Relaxed crystal structures

CsZr2Sn2Te2 (I4/mmm), relaxed in r2SCAN:
{"group": "I4/mmm", "cell": {"a": 4.028, "c": 25.425}, "sites": [["Cs", "2a", 0, 0, 0], ["Zr", "4e", 0, 0, 0.1611], ["Sn", "4d", 0, 0.5, 0.25], ["Te", "4e", 0, 0, 0.3902]]}

CsLaSnH (Cmcm), relaxed in r2SCAN:
{"group": "Cmcm", "cell": {"a": 4.682, "b": 24.746, "c": 4.501}, "sites": [["La", "4c", 0, 0.0671, 0.25], ["H", "4c", 0, 0.1701, 0.25], ["Cs", "4c", 0, 0.3078, 0.25], ["Sn", "4c", 0, 0.4572, 0.25]]}

KLaSnH (Cmcm), relaxed in r2SCAN:
{"group": "Cmcm", "cell": {"a": 4.653, "b": 22.882, "c": 4.465}, "sites": [["La", "4c", 0, 0.0727, 0.25], ["H", "4c", 0, 0.1839, 0.25], ["K", "4c", 0, 0.3044, 0.25], ["Sn", "4c", 0, 0.4544, 0.25]]}

BaLaSnS (Cmcm), relaxed in r2SCAN:
{"group": "Cmcm", "cell": {"a": 4.687, "b": 24.864, "c": 4.497}, "sites": [["La", "4c", 0, 0.0674, 0.25], ["S", "4c", 0, 0.1846, 0.25], ["Ba", "4c", 0, 0.3128, 0.25], ["Sn", "4c", 0, 0.4576, 0.25]]}

BaYSnS (Cmcm), relaxed in r2SCAN:
{"group": "Cmcm", "cell": {"a": 4.545, "b": 24.111, "c": 4.374}, "sites": [["Y", "4c", 0, 0.0649, 0.25], ["S", "4c", 0, 0.1794, 0.25], ["Ba", "4c", 0, 0.3137, 0.25], ["Sn", "4c", 0, 0.4558, 0.25]]}

BaScSnS (Cmcm), relaxed in r2SCAN:
{"group": "Cmcm", "cell": {"a": 4.428, "b": 23.483, "c": 4.285}, "sites": [["Sc", "4c", 0, 0.0622, 0.25], ["S", "4c", 0, 0.1738, 0.25], ["Ba", "4c", 0, 0.3141, 0.25], ["Sn", "4c", 0, 0.4558, 0.25]]}

BaScSnSe (Cmcm), relaxed in r2SCAN:
{"group": "Cmcm", "cell": {"a": 4.542, "b": 23.897, "c": 4.361}, "sites": [["Sc", "4c", 0, 0.0581, 0.25], ["Se", "4c", 0, 0.1734, 0.25], ["Ba", "4c", 0, 0.3157, 0.25], ["Sn", "4c", 0, 0.4566, 0.25]]}

BaLuSnSe (Cmcm), relaxed in r2SCAN:
{"group": "Cmcm", "cell": {"a": 4.602, "b": 24.261, "c": 4.38}, "sites": [["Lu", "4c", 0, 0.0599, 0.25], ["Se", "4c", 0, 0.1762, 0.25], ["Ba", "4c", 0, 0.3154, 0.25], ["Sn", "4c", 0, 0.4553, 0.25]]}

BaLuSnS (Cmcm), relaxed in r2SCAN:
{"group": "Cmcm", "cell": {"a": 4.5, "b": 23.823, "c": 4.312}, "sites": [["Lu", "4c", 0, 0.0639, 0.25], ["S", "4c", 0, 0.1765, 0.25], ["Ba", "4c", 0, 0.3136, 0.25], ["Sn", "4c", 0, 0.4548, 0.25]]}
